Relaxed structures from a DFT study of C at the Σ3 (111)[1-10] symmetric tilt grain boundary in bcc Nb

They can include metastable forms and reference structures, such as a clean host or a free molecule. Learned potentials proposed many of the starting structures, and made any amorphous part.

A periodic cell (1 C and 128 Nb atoms), relaxed in r2SCAN:
129
Lattice="13.2137 0 0 0 13.2137 0 0 0 13.2137" pbc="T T T"
Nb 0.005 3.313 -0.001
Nb 3.324 3.3 0.011
Nb 9.899 3.3 0.011
Nb 0.002 6.611 0.028
Nb 3.314 6.605 0.005
Nb 9.905 6.605 0.005
Nb 0.002 9.894 0.03
Nb 3.312 9.9 0.005
Nb 9.907 9.9 0.005
Nb 0.004 13.192 0.001
Nb 3.319 13.204 0.011
Nb 9.903 13.204 0.012
Nb 1.661 1.647 1.618
Nb 11.562 1.647 1.619
Nb 4.961 4.956 1.649
Nb 8.26 4.956 1.65
Nb 4.963 1.646 1.651
Nb 8.26 1.646 1.652
Nb 1.655 4.936 1.661
Nb 11.566 4.936 1.661
Nb 1.644 8.252 1.666
Nb 4.957 8.254 1.651
Nb 8.26 8.254 1.651
Nb 11.573 8.252 1.666
Nb 1.656 11.57 1.662
Nb 4.96 11.551 1.653
Nb 8.26 11.55 1.653
Nb 11.564 11.57 1.662
Nb 0.004 0.029 3.3
Nb 3.307 0.005 3.3
Nb 9.915 0.005 3.301
Nb 0.005 3.27 3.301
Nb 3.308 3.294 3.3
Nb 6.612 3.311 3.299
Nb 9.915 3.294 3.3
Nb 0.003 6.589 3.303
Nb 3.3 6.601 3.301
Nb 6.609 6.608 3.299
Nb 9.919 6.601 3.302
Nb 0.002 9.924 3.3
Nb 3.3 9.912 3.301
Nb 6.609 9.905 3.303
Nb 9.918 9.912 3.302
Nb 6.611 13.202 3.301
Nb 4.963 1.653 4.948
Nb 8.26 1.653 4.949
Nb 1.656 4.943 4.94
Nb 11.565 4.943 4.941
Nb 4.96 4.962 4.949
Nb 8.26 4.962 4.949
Nb 1.644 8.262 4.938
Nb 11.573 8.262 4.938
Nb 1.655 11.578 4.941
Nb 11.565 11.577 4.941
Nb 1.661 1.653 4.982
Nb 11.562 1.653 4.982
Nb 4.957 8.259 4.952
Nb 8.26 8.259 4.952
Nb 4.961 11.556 4.952
Nb 8.259 11.556 4.952
Nb 3.323 -0.001 6.59
Nb 6.611 0.011 6.608
Nb 9.899 -0.001 6.59
Nb 0.004 3.321 6.6
Nb 3.32 3.309 6.589
Nb 6.611 3.299 6.604
Nb 9.902 3.308 6.589
Nb 0.002 6.619 6.574
Nb 3.312 6.613 6.598
Nb 6.609 6.603 6.608
Nb 9.906 6.613 6.598
Nb 0.002 9.902 6.576
Nb 3.314 9.908 6.598
Nb 6.609 9.916 6.612
Nb 9.904 9.908 6.598
Nb 0.004 13.2 6.602
Nb 4.93 1.653 8.25
Nb 1.704 5.024 8.205
Nb 11.515 5.024 8.205
Nb 1.675 8.259 8.235
Nb 11.541 8.259 8.235
Nb 1.708 11.494 8.204
Nb 11.511 11.494 8.205
Nb 1.58 1.652 8.331
Nb 8.293 1.653 8.25
Nb 11.643 1.651 8.332
Nb 4.969 4.942 8.255
Nb 8.251 4.942 8.255
Nb 4.973 8.258 8.265
Nb 8.243 8.258 8.266
Nb 4.971 11.578 8.258
Nb 8.248 11.577 8.258
Nb 6.611 0.029 9.91
C 0.005 1.649 9.906
Nb 3.311 3.316 9.905
Nb 6.611 3.27 9.904
Nb 9.911 3.316 9.905
Nb 0.004 3.719 9.909
Nb 3.336 6.615 9.908
Nb 6.609 6.589 9.907
Nb 9.882 6.615 9.909
Nb 0.002 6.704 9.907
Nb 0.001 9.808 9.91
Nb 3.335 9.898 9.908
Nb 6.609 9.923 9.91
Nb 9.882 9.897 9.909
Nb 0.004 12.793 9.906
Nb 3.311 13.196 9.909
Nb 9.911 13.196 9.909
Nb 1.58 1.647 11.482
Nb 11.643 1.647 11.483
Nb 4.93 1.645 11.564
Nb 8.293 1.645 11.564
Nb 4.972 4.935 11.558
Nb 8.248 4.935 11.558
Nb 1.708 5.019 11.611
Nb 11.512 5.018 11.611
Nb 1.676 8.254 11.583
Nb 4.973 8.254 11.551
Nb 8.244 8.254 11.552
Nb 11.541 8.253 11.583
Nb 1.704 11.488 11.611
Nb 11.515 11.489 11.611
Nb 4.969 11.571 11.56
Nb 8.25 11.57 11.561
Nb 6.611 -0.001 13.21
Nb 6.611 3.288 13.206
Nb 6.609 6.596 13.205
Nb 6.609 9.909 13.208

A periodic cell (1 C and 127 Nb atoms), relaxed in r2SCAN:
128
Lattice="13.2137 0 0 0 13.2137 0 0 0 13.2137" pbc="T T T"
Nb 3.285 0.001 0.001
Nb 6.479 0.001 0
Nb 9.463 0 -0.001
Nb 3.261 3.304 0.001
Nb 6.568 3.315 0
Nb 9.88 3.291 -0.001
Nb 13.191 3.361 0.001
Nb 3.296 6.608 0
Nb 6.621 6.608 0
Nb 9.941 6.607 -0.001
Nb 13.205 6.607 -0.001
Nb 3.26 9.912 0
Nb 6.567 9.901 0
Nb 11.58 1.517 1.519
Nb 11.58 11.693 1.516
Nb 1.588 1.615 1.617
Nb 4.968 4.962 1.648
Nb 4.967 8.25 1.646
Nb 1.586 11.597 1.616
Nb 4.882 1.669 1.669
Nb 8.183 1.696 1.697
Nb 1.669 4.937 1.661
Nb 11.573 4.919 1.661
Nb 8.28 4.963 1.653
Nb 8.28 8.247 1.652
Nb 1.668 8.274 1.659
Nb 11.574 8.291 1.659
Nb 4.883 11.546 1.667
Nb 8.182 11.517 1.694
Nb 3.264 -0.001 3.303
Nb 6.572 0 3.315
Nb 0.042 3.286 3.289
Nb 3.322 3.301 3.303
Nb 6.624 3.303 3.304
Nb 9.938 3.31 3.313
Nb 0.05 6.605 3.295
Nb 3.348 6.606 3.293
Nb 6.66 6.605 3.304
Nb 9.974 6.605 3.301
Nb 0.042 9.924 3.286
Nb 3.322 9.911 3.3
Nb 6.623 9.909 3.302
Nb 9.938 9.899 3.312
Nb 9.883 13.212 3.289
Nb 13.194 -0.001 3.362
Nb 1.674 1.659 4.94
Nb 11.578 1.66 4.919
Nb 1.673 11.553 4.937
Nb 11.578 11.55 4.917
Nb 4.973 1.647 4.963
Nb 8.285 1.654 4.965
Nb 1.724 4.959 4.96
Nb 5.024 4.957 4.957
Nb 8.324 4.958 4.959
Nb 11.635 4.955 4.957
Nb 1.724 8.254 4.958
Nb 5.024 8.258 4.956
Nb 8.324 8.254 4.957
Nb 11.635 8.254 4.956
Nb 4.973 11.565 4.962
Nb 8.286 11.562 4.965
Nb 3.304 0.001 6.607
Nb 6.629 0.001 6.607
Nb 9.948 -0.001 6.605
Nb 13.212 -0.001 6.606
Nb 0.053 3.294 6.606
Nb 3.352 3.295 6.608
Nb 6.665 3.305 6.608
Nb 9.977 3.301 6.607
Nb 0.086 6.606 6.606
Nb 3.394 6.608 6.607
Nb 6.698 6.607 6.607
Nb 9.988 6.606 6.606
Nb 0.053 9.919 6.606
Nb 3.351 9.921 6.606
Nb 6.664 9.91 6.606
Nb 9.977 9.911 6.604
Nb 8.285 1.653 8.248
Nb 8.284 11.56 8.248
Nb 1.673 1.662 8.276
Nb 4.973 1.651 8.253
Nb 11.577 1.663 8.294
Nb 1.724 4.961 8.255
Nb 5.024 4.958 8.259
Nb 8.324 4.96 8.256
Nb 11.635 4.958 8.255
Nb 1.723 8.255 8.254
Nb 5.023 8.259 8.258
Nb 8.323 8.256 8.254
Nb 11.634 8.257 8.254
Nb 1.673 11.556 8.274
Nb 4.972 11.569 8.252
Nb 11.577 11.553 8.292
Nb 13.193 0.001 9.849
Nb 3.262 0.003 9.912
Nb 6.57 0.001 9.899
Nb 9.882 0.002 9.921
Nb 0.042 3.29 9.925
Nb 3.322 3.305 9.914
Nb 6.623 3.307 9.912
Nb 9.937 3.315 9.9
Nb 0.049 6.608 9.917
Nb 3.347 6.61 9.921
Nb 6.659 6.61 9.91
Nb 9.973 6.608 9.911
Nb 0.04 9.927 9.923
Nb 3.32 9.915 9.911
Nb 6.622 9.912 9.91
Nb 9.936 9.903 9.898
Nb 4.882 1.671 11.547
Nb 8.182 1.697 11.518
Nb 4.88 11.547 11.545
Nb 8.181 11.519 11.516
Nb 1.586 1.618 11.597
Nb 1.668 4.941 11.554
Nb 11.574 4.922 11.552
Nb 4.967 4.967 11.569
Nb 8.28 4.967 11.561
Nb 1.668 8.278 11.552
Nb 4.967 8.255 11.567
Nb 8.278 8.252 11.56
Nb 11.572 8.294 11.55
Nb 1.586 11.601 11.597
Nb 11.579 1.52 11.694
Nb 11.577 11.695 11.691
C 11.665 -0.001 13.212
Nb 9.879 9.923 13.212
Nb 13.19 9.853 13.211

A periodic cell (128 Nb atoms), relaxed in r2SCAN:
128
Lattice="13.2137 0 0 0 13.2137 0 0 0 13.2137" pbc="T T T"
Nb 0.023 0.001 0
Nb 3.326 0 -0.001
Nb 6.63 0.001 -0.001
Nb 9.934 0.001 0
Nb 0.018 3.304 0
Nb 3.321 3.304 -0.001
Nb 6.625 3.304 -0.001
Nb 9.928 3.304 0
Nb 0.013 6.607 0
Nb 3.316 6.607 0
Nb 6.619 6.607 0
Nb 9.922 6.607 0
Nb 0.018 9.911 0
Nb 3.321 9.911 0
Nb 6.624 9.911 0
Nb 9.928 9.911 0
Nb 1.671 1.652 1.651
Nb 4.975 1.652 1.651
Nb 8.278 1.652 1.651
Nb 11.582 1.652 1.652
Nb 1.664 4.956 1.651
Nb 4.968 4.955 1.651
Nb 8.271 4.955 1.651
Nb 11.574 4.956 1.651
Nb 1.664 8.259 1.651
Nb 4.968 8.259 1.652
Nb 8.271 8.259 1.651
Nb 11.574 8.259 1.651
Nb 1.671 11.562 1.651
Nb 4.974 11.562 1.651
Nb 8.278 11.563 1.651
Nb 11.582 11.562 1.652
Nb 0.016 0.001 3.303
Nb 3.32 0 3.303
Nb 6.623 0 3.303
Nb 9.927 0 3.303
Nb 0.012 3.304 3.303
Nb 3.315 3.304 3.303
Nb 6.618 3.304 3.303
Nb 9.922 3.304 3.303
Nb 0.007 6.607 3.303
Nb 3.31 6.607 3.303
Nb 6.614 6.607 3.303
Nb 9.917 6.607 3.303
Nb 0.011 9.911 3.303
Nb 3.315 9.911 3.303
Nb 6.618 9.911 3.303
Nb 9.922 9.911 3.303
Nb 1.662 1.652 4.955
Nb 4.966 1.652 4.954
Nb 8.269 1.652 4.954
Nb 11.572 1.652 4.955
Nb 1.656 4.955 4.955
Nb 4.959 4.955 4.955
Nb 8.263 4.956 4.955
Nb 11.566 4.955 4.955
Nb 1.655 8.259 4.955
Nb 4.959 8.259 4.955
Nb 8.263 8.259 4.955
Nb 11.566 8.259 4.955
Nb 1.662 11.562 4.955
Nb 4.966 11.562 4.955
Nb 8.269 11.562 4.955
Nb 11.572 11.563 4.955
Nb 0.01 0 6.606
Nb 3.313 0 6.606
Nb 6.617 0 6.606
Nb 9.92 0 6.606
Nb 0.006 3.304 6.606
Nb 3.309 3.304 6.606
Nb 6.613 3.304 6.606
Nb 9.916 3.304 6.606
Nb 0.001 6.607 6.607
Nb 3.304 6.607 6.606
Nb 6.608 6.607 6.606
Nb 9.912 6.607 6.607
Nb 0.005 9.911 6.607
Nb 3.309 9.911 6.607
Nb 6.612 9.911 6.607
Nb 9.915 9.911 6.607
Nb 1.663 1.652 8.258
Nb 4.966 1.652 8.258
Nb 8.269 1.652 8.258
Nb 11.572 1.652 8.258
Nb 1.656 4.955 8.258
Nb 4.959 4.955 8.258
Nb 8.263 4.956 8.258
Nb 11.566 4.956 8.258
Nb 1.656 8.259 8.258
Nb 4.959 8.259 8.258
Nb 8.263 8.259 8.258
Nb 11.566 8.259 8.258
Nb 1.662 11.563 8.258
Nb 4.966 11.562 8.258
Nb 8.269 11.562 8.258
Nb 11.572 11.563 8.258
Nb 0.016 0 9.91
Nb 3.32 0 9.91
Nb 6.623 0.001 9.91
Nb 9.927 0.001 9.91
Nb 0.012 3.304 9.91
Nb 3.315 3.304 9.91
Nb 6.619 3.304 9.91
Nb 9.922 3.304 9.91
Nb 0.007 6.607 9.91
Nb 3.31 6.607 9.91
Nb 6.614 6.607 9.91
Nb 9.917 6.607 9.91
Nb 0.012 9.911 9.91
Nb 3.315 9.911 9.91
Nb 6.618 9.911 9.91
Nb 9.922 9.911 9.91
Nb 1.671 1.652 11.562
Nb 4.975 1.652 11.561
Nb 8.278 1.652 11.562
Nb 11.582 1.652 11.562
Nb 1.664 4.956 11.562
Nb 4.968 4.955 11.561
Nb 8.271 4.955 11.562
Nb 11.574 4.956 11.562
Nb 1.664 8.259 11.562
Nb 4.968 8.259 11.562
Nb 8.271 8.259 11.562
Nb 11.574 8.259 11.562
Nb 1.671 11.562 11.562
Nb 4.975 11.562 11.562
Nb 8.278 11.563 11.562
Nb 11.582 11.562 11.562

A periodic cell (1 C and 112 Nb atoms), relaxed in r2SCAN with the first 20 atoms held:
113
Lattice="9.3435 0 0 4.6718 8.0917 0 0 0 26.9223" pbc="T T T"
Nb 2.411 0.211 1.217
Nb 7.083 0.211 1.217
Nb 4.747 4.257 1.217
Nb 9.419 4.257 1.217
Nb 2.432 2.918 1.87
Nb 7.104 2.918 1.87
Nb 4.768 6.964 1.87
Nb 9.44 6.964 1.87
Nb 2.246 2.47 25.031
Nb 6.918 2.47 25.031
Nb 4.582 6.516 25.031
Nb 9.254 6.516 25.031
Nb 4.579 3.852 25.69
Nb 9.251 3.852 25.69
Nb 6.915 7.898 25.69
Nb 11.587 7.898 25.69
Nb 4.665 1.356 26.913
Nb 9.336 1.356 26.913
Nb 7.001 5.402 26.913
Nb 11.672 5.402 26.913
Nb 4.758 1.568 2.885
Nb 9.431 1.569 2.878
Nb 7.094 5.615 2.881
Nb 11.767 5.616 2.881
Nb 2.427 0.231 3.893
Nb 7.102 0.232 3.891
Nb 4.764 4.278 3.891
Nb 9.435 4.278 3.889
Nb 2.421 2.916 4.794
Nb 7.096 2.916 4.792
Nb 4.759 6.965 4.795
Nb 9.431 6.958 4.793
Nb 4.753 1.549 5.768
Nb 9.423 1.559 5.768
Nb 7.091 5.599 5.766
Nb 11.757 5.602 5.765
Nb 2.41 0.202 6.709
Nb 7.088 0.205 6.709
Nb 9.42 4.245 6.711
Nb 4.747 4.255 6.707
Nb 2.4 2.892 7.64
Nb 7.082 2.894 7.64
Nb 4.74 6.947 7.639
Nb 9.416 6.918 7.642
Nb 4.74 1.532 8.583
Nb 9.406 1.551 8.64
Nb 7.077 5.584 8.619
Nb 11.74 5.591 8.62
Nb 2.399 0.182 9.522
Nb 7.069 0.193 9.531
Nb 4.73 4.25 9.494
Nb 9.403 4.223 9.56
Nb 2.388 2.873 10.519
Nb 7.053 2.874 10.535
Nb 9.401 6.853 10.537
Nb 4.722 6.95 10.499
Nb 4.712 1.528 11.501
Nb 9.392 1.534 11.589
Nb 7.066 5.573 11.564
Nb 11.719 5.587 11.571
Nb 2.414 0.135 12.198
Nb 7.029 0.151 12.218
Nb 4.708 4.321 12.163
Nb 9.392 4.159 12.272
C 4.673 2.509 13.42
Nb 2.476 2.661 13.441
Nb 4.683 6.829 13.409
Nb 6.867 2.657 13.468
Nb 9.347 6.655 13.455
Nb 9.307 3.773 14.709
Nb 11.651 7.85 14.685
Nb 6.964 7.881 14.671
Nb 4.635 4.143 14.831
Nb 4.636 1.177 15.15
Nb 9.287 1.148 15.329
Nb 7.018 5.199 15.36
Nb 11.567 5.175 15.363
Nb 2.303 2.492 16.363
Nb 6.941 2.49 16.372
Nb 9.29 6.484 16.353
Nb 4.625 6.599 16.431
Nb 9.282 3.784 17.382
Nb 6.975 7.879 17.352
Nb 11.593 7.867 17.359
Nb 4.616 3.834 17.455
Nb 4.608 1.105 18.255
Nb 9.28 1.112 18.266
Nb 6.954 5.179 18.298
Nb 11.605 5.17 18.302
Nb 6.938 2.461 19.249
Nb 2.272 2.464 19.253
Nb 4.606 6.536 19.286
Nb 9.275 6.502 19.257
Nb 4.6 3.81 20.202
Nb 9.27 3.798 20.198
Nb 6.948 7.868 20.196
Nb 11.595 7.863 20.195
Nb 4.596 1.116 21.138
Nb 9.267 1.12 21.133
Nb 6.94 5.169 21.134
Nb 11.595 5.166 21.134
Nb 2.254 2.459 22.109
Nb 6.925 2.461 22.108
Nb 4.589 6.517 22.107
Nb 9.26 6.511 22.113
Nb 4.581 3.81 23.01
Nb 9.253 3.808 23.012
Nb 6.919 7.858 23.017
Nb 11.586 7.857 23.014
Nb 4.583 1.132 24.02
Nb 9.254 1.129 24.023
Nb 6.918 5.176 24.017
Nb 11.59 5.175 24.016

A periodic cell (1 C and 112 Nb atoms), relaxed in r2SCAN with the first 20 atoms held:
113
Lattice="9.3435 0 0 4.6718 8.0917 0 0 0 26.9223" pbc="T T T"
Nb 2.411 0.211 1.217
Nb 7.083 0.211 1.217
Nb 4.747 4.257 1.217
Nb 9.419 4.257 1.217
Nb 2.432 2.918 1.87
Nb 7.104 2.918 1.87
Nb 4.768 6.964 1.87
Nb 9.44 6.964 1.87
Nb 2.246 2.47 25.031
Nb 6.918 2.47 25.031
Nb 4.582 6.516 25.031
Nb 9.254 6.516 25.031
Nb 4.579 3.852 25.69
Nb 9.251 3.852 25.69
Nb 6.915 7.898 25.69
Nb 11.587 7.898 25.69
Nb 4.665 1.356 26.913
Nb 9.336 1.356 26.913
Nb 7.001 5.402 26.913
Nb 11.672 5.402 26.913
Nb 4.763 1.567 2.886
Nb 9.434 1.566 2.885
Nb 7.097 5.614 2.883
Nb 11.771 5.613 2.883
Nb 2.436 0.227 3.894
Nb 7.109 0.227 3.896
Nb 4.772 4.274 3.895
Nb 9.443 4.274 3.89
Nb 2.433 2.909 4.797
Nb 7.108 2.91 4.796
Nb 4.771 6.956 4.796
Nb 9.442 6.952 4.798
Nb 4.769 1.548 5.777
Nb 9.441 1.542 5.771
Nb 7.1 5.592 5.77
Nb 11.779 5.591 5.77
Nb 2.423 0.184 6.711
Nb 7.115 0.185 6.711
Nb 4.768 4.248 6.714
Nb 9.441 4.239 6.71
Nb 2.431 2.879 7.64
Nb 7.104 2.881 7.64
Nb 9.438 6.922 7.638
Nb 4.764 6.912 7.674
Nb 4.769 1.524 8.591
Nb 9.44 1.524 8.63
Nb 7.099 5.565 8.64
Nb 11.773 5.562 8.639
Nb 2.416 0.158 9.533
Nb 7.118 0.159 9.531
Nb 9.438 4.213 9.535
Nb 4.766 4.218 9.554
Nb 2.416 2.849 10.518
Nb 7.116 2.857 10.514
Nb 4.752 6.879 10.548
Nb 9.43 6.872 10.501
Nb 4.763 1.485 11.403
Nb 9.441 1.464 11.587
Nb 11.787 5.548 11.611
Nb 7.059 5.563 11.607
Nb 2.475 0.156 12.222
Nb 7.022 0.174 12.226
Nb 9.448 4.174 12.192
Nb 4.769 4.053 12.283
Nb 4.644 6.681 13.35
Nb 2.36 2.659 13.424
Nb 7.081 2.7 13.43
Nb 9.359 6.73 13.383
Nb 4.717 1.264 14.572
Nb 9.322 3.889 14.678
Nb 6.85 7.845 14.731
Nb 11.696 7.877 14.7
Nb 4.626 3.963 14.79
Nb 9.272 1.184 15.34
Nb 11.572 5.186 15.308
Nb 6.975 5.194 15.36
C 3.55 0.555 16.236
Nb 2.323 2.395 16.331
Nb 6.989 2.531 16.324
Nb 4.521 6.507 16.345
Nb 9.224 6.662 16.316
Nb 4.596 3.848 17.399
Nb 9.294 3.851 17.36
Nb 11.608 7.883 17.358
Nb 6.703 7.753 17.51
Nb 4.556 1.118 18.085
Nb 11.556 5.17 18.245
Nb 9.212 1.151 18.297
Nb 6.927 5.14 18.306
Nb 2.246 2.461 19.235
Nb 6.954 2.501 19.22
Nb 9.237 6.541 19.232
Nb 4.525 6.5 19.301
Nb 4.578 3.783 20.185
Nb 9.271 3.834 20.193
Nb 6.906 7.867 20.243
Nb 11.545 7.891 20.179
Nb 4.587 1.133 21.119
Nb 9.243 1.126 21.136
Nb 6.911 5.17 21.136
Nb 11.581 5.174 21.102
Nb 2.248 2.471 22.1
Nb 6.923 2.475 22.103
Nb 4.56 6.51 22.129
Nb 9.253 6.525 22.1
Nb 4.574 3.805 23.01
Nb 9.252 3.82 23.009
Nb 6.909 7.863 23.014
Nb 11.57 7.866 23.011
Nb 4.58 1.135 24.022
Nb 9.248 1.138 24.014
Nb 6.919 5.174 24.013
Nb 11.582 5.176 24.01

A periodic cell (1 C and 112 Nb atoms), relaxed in r2SCAN with the first 20 atoms held:
113
Lattice="9.3435 0 0 4.6718 8.0917 0 0 0 26.9223" pbc="T T T"
Nb 2.411 0.211 1.217
Nb 7.083 0.211 1.217
Nb 4.747 4.257 1.217
Nb 9.419 4.257 1.217
Nb 2.432 2.918 1.87
Nb 7.104 2.918 1.87
Nb 4.768 6.964 1.87
Nb 9.44 6.964 1.87
Nb 2.246 2.47 25.031
Nb 6.918 2.47 25.031
Nb 4.582 6.516 25.031
Nb 9.254 6.516 25.031
Nb 4.579 3.852 25.69
Nb 9.251 3.852 25.69
Nb 6.915 7.898 25.69
Nb 11.587 7.898 25.69
Nb 4.665 1.356 26.913
Nb 9.336 1.356 26.913
Nb 7.001 5.402 26.913
Nb 11.672 5.402 26.913
Nb 4.76 1.565 2.88
Nb 9.432 1.573 2.893
Nb 7.101 5.613 2.89
Nb 11.763 5.614 2.889
Nb 2.441 0.234 3.896
Nb 7.094 0.235 3.894
Nb 4.766 4.273 3.892
Nb 9.438 4.267 3.895
Nb 2.431 2.905 4.802
Nb 7.094 2.903 4.801
Nb 9.437 6.947 4.801
Nb 4.763 6.977 4.777
Nb 4.759 1.539 5.784
Nb 9.428 1.556 5.801
Nb 7.096 5.6 5.768
Nb 11.765 5.603 5.767
Nb 2.456 0.218 6.722
Nb 7.055 0.22 6.726
Nb 4.756 4.25 6.663
Nb 9.43 4.221 6.71
Nb 4.75 6.99 7.606
Nb 2.434 2.893 7.669
Nb 7.069 2.889 7.67
Nb 9.426 6.885 7.684
Nb 7.123 5.587 8.601
Nb 11.726 5.599 8.607
Nb 9.417 1.565 8.658
Nb 4.751 1.557 8.818
Nb 4.75 4.464 9.4
Nb 2.407 0.155 9.511
Nb 7.089 0.157 9.54
Nb 9.423 4.178 9.543
Nb 2.529 2.842 10.577
Nb 6.957 2.83 10.588
Nb 9.416 6.825 10.579
Nb 4.741 6.976 10.555
C 4.739 2.699 10.67
Nb 7.101 5.512 11.548
Nb 9.411 1.54 11.592
Nb 11.729 5.521 11.561
Nb 2.316 0.062 12.128
Nb 7.155 0.069 12.19
Nb 9.41 4.127 12.227
Nb 4.743 4.278 12.181
Nb 4.72 1.315 12.314
Nb 2.351 2.649 13.489
Nb 7 2.645 13.518
Nb 9.349 6.633 13.47
Nb 4.682 6.751 13.559
Nb 7.057 7.942 14.628
Nb 4.614 3.789 14.689
Nb 9.292 3.824 14.711
Nb 11.534 7.934 14.666
Nb 9.278 1.115 15.287
Nb 6.905 5.207 15.298
Nb 11.644 5.198 15.312
Nb 4.609 1.141 15.501
Nb 2.26 2.49 16.387
Nb 6.953 2.494 16.399
Nb 4.608 6.546 16.357
Nb 9.275 6.505 16.388
Nb 4.596 3.837 17.373
Nb 9.268 3.816 17.367
Nb 6.926 7.859 17.352
Nb 11.614 7.854 17.368
Nb 4.593 1.119 18.315
Nb 9.269 1.125 18.263
Nb 6.932 5.171 18.265
Nb 11.601 5.167 18.271
Nb 4.599 6.524 19.229
Nb 2.257 2.472 19.263
Nb 6.93 2.472 19.263
Nb 9.263 6.512 19.265
Nb 4.59 3.828 20.193
Nb 9.261 3.813 20.194
Nb 6.916 7.858 20.192
Nb 11.608 7.857 20.193
Nb 4.587 1.121 21.127
Nb 9.261 1.12 21.134
Nb 6.922 5.172 21.133
Nb 11.598 5.171 21.132
Nb 2.246 2.468 22.106
Nb 6.921 2.468 22.104
Nb 4.583 6.512 22.108
Nb 9.255 6.511 22.107
Nb 4.577 3.812 23.01
Nb 9.249 3.813 23.014
Nb 6.912 7.857 23.01
Nb 11.586 7.857 23.009
Nb 4.58 1.132 24.017
Nb 9.252 1.131 24.02
Nb 6.915 5.177 24.019
Nb 11.59 5.177 24.017

A periodic cell (112 Nb atoms), relaxed in r2SCAN with the first 20 atoms held:
112
Lattice="9.3435 0 0 4.6718 8.0917 0 0 0 26.9223" pbc="T T T"
Nb 2.411 0.211 1.217
Nb 7.083 0.211 1.217
Nb 4.747 4.257 1.217
Nb 9.419 4.257 1.217
Nb 2.432 2.918 1.87
Nb 7.104 2.918 1.87
Nb 4.768 6.964 1.87
Nb 9.44 6.964 1.87
Nb 2.246 2.47 25.031
Nb 6.918 2.47 25.031
Nb 4.582 6.516 25.031
Nb 9.254 6.516 25.031
Nb 4.579 3.852 25.69
Nb 9.251 3.852 25.69
Nb 6.915 7.898 25.69
Nb 11.587 7.898 25.69
Nb 4.665 1.356 26.913
Nb 9.336 1.356 26.913
Nb 7.001 5.402 26.913
Nb 11.672 5.402 26.913
Nb 4.759 1.563 2.886
Nb 9.431 1.568 2.896
Nb 7.096 5.609 2.894
Nb 11.766 5.61 2.893
Nb 2.435 0.227 3.899
Nb 7.096 0.226 3.898
Nb 4.764 4.263 3.897
Nb 9.436 4.271 3.899
Nb 2.427 2.905 4.807
Nb 7.093 2.903 4.804
Nb 9.434 6.95 4.809
Nb 4.761 6.95 4.793
Nb 4.756 1.538 5.789
Nb 9.426 1.542 5.784
Nb 7.088 5.582 5.785
Nb 11.768 5.585 5.785
Nb 2.435 0.195 6.715
Nb 7.07 0.196 6.718
Nb 4.753 4.205 6.721
Nb 9.425 4.235 6.711
Nb 4.747 6.912 7.637
Nb 2.424 2.869 7.675
Nb 7.07 2.866 7.673
Nb 9.421 6.925 7.68
Nb 9.412 1.542 8.619
Nb 7.084 5.54 8.631
Nb 11.753 5.549 8.635
Nb 4.747 1.519 8.762
Nb 2.38 0.141 9.484
Nb 7.102 0.141 9.509
Nb 9.415 4.211 9.527
Nb 4.742 4.223 9.559
Nb 9.409 6.877 10.547
Nb 2.412 2.835 10.563
Nb 7.049 2.829 10.576
Nb 4.733 6.874 10.561
Nb 9.397 1.563 11.539
Nb 7.097 5.491 11.563
Nb 11.711 5.502 11.562
Nb 2.322 0.085 12.066
Nb 7.122 0.091 12.115
Nb 4.723 4.193 12.224
Nb 9.402 4.166 12.212
Nb 4.696 1.389 12.452
Nb 9.348 6.716 13.43
Nb 2.348 2.666 13.476
Nb 6.991 2.659 13.499
Nb 4.682 6.712 13.476
Nb 7.04 7.973 14.577
Nb 11.567 7.964 14.607
Nb 4.622 3.833 14.703
Nb 9.291 3.852 14.699
Nb 9.289 1.133 15.279
Nb 6.94 5.241 15.288
Nb 11.622 5.233 15.288
Nb 4.62 1.179 15.474
Nb 4.616 6.571 16.316
Nb 2.265 2.513 16.382
Nb 6.96 2.515 16.395
Nb 9.282 6.546 16.354
Nb 6.932 7.881 17.329
Nb 11.625 7.875 17.342
Nb 9.275 3.84 17.354
Nb 4.602 3.871 17.382
Nb 9.276 1.139 18.248
Nb 4.6 1.14 18.293
Nb 6.941 5.2 18.254
Nb 11.605 5.197 18.256
Nb 2.26 2.49 19.248
Nb 6.937 2.49 19.249
Nb 4.604 6.55 19.216
Nb 9.271 6.534 19.248
Nb 4.594 3.849 20.183
Nb 9.266 3.83 20.186
Nb 6.924 7.875 20.181
Nb 11.611 7.873 20.182
Nb 4.591 1.133 21.116
Nb 9.265 1.132 21.124
Nb 6.927 5.188 21.123
Nb 11.601 5.187 21.122
Nb 2.248 2.477 22.097
Nb 6.924 2.478 22.096
Nb 4.586 6.523 22.104
Nb 9.257 6.52 22.102
Nb 4.579 3.819 23.003
Nb 9.251 3.82 23.009
Nb 6.914 7.864 23.006
Nb 11.588 7.864 23.006
Nb 4.582 1.136 24.011
Nb 9.253 1.135 24.016
Nb 6.916 5.181 24.013
Nb 11.59 5.181 24.012
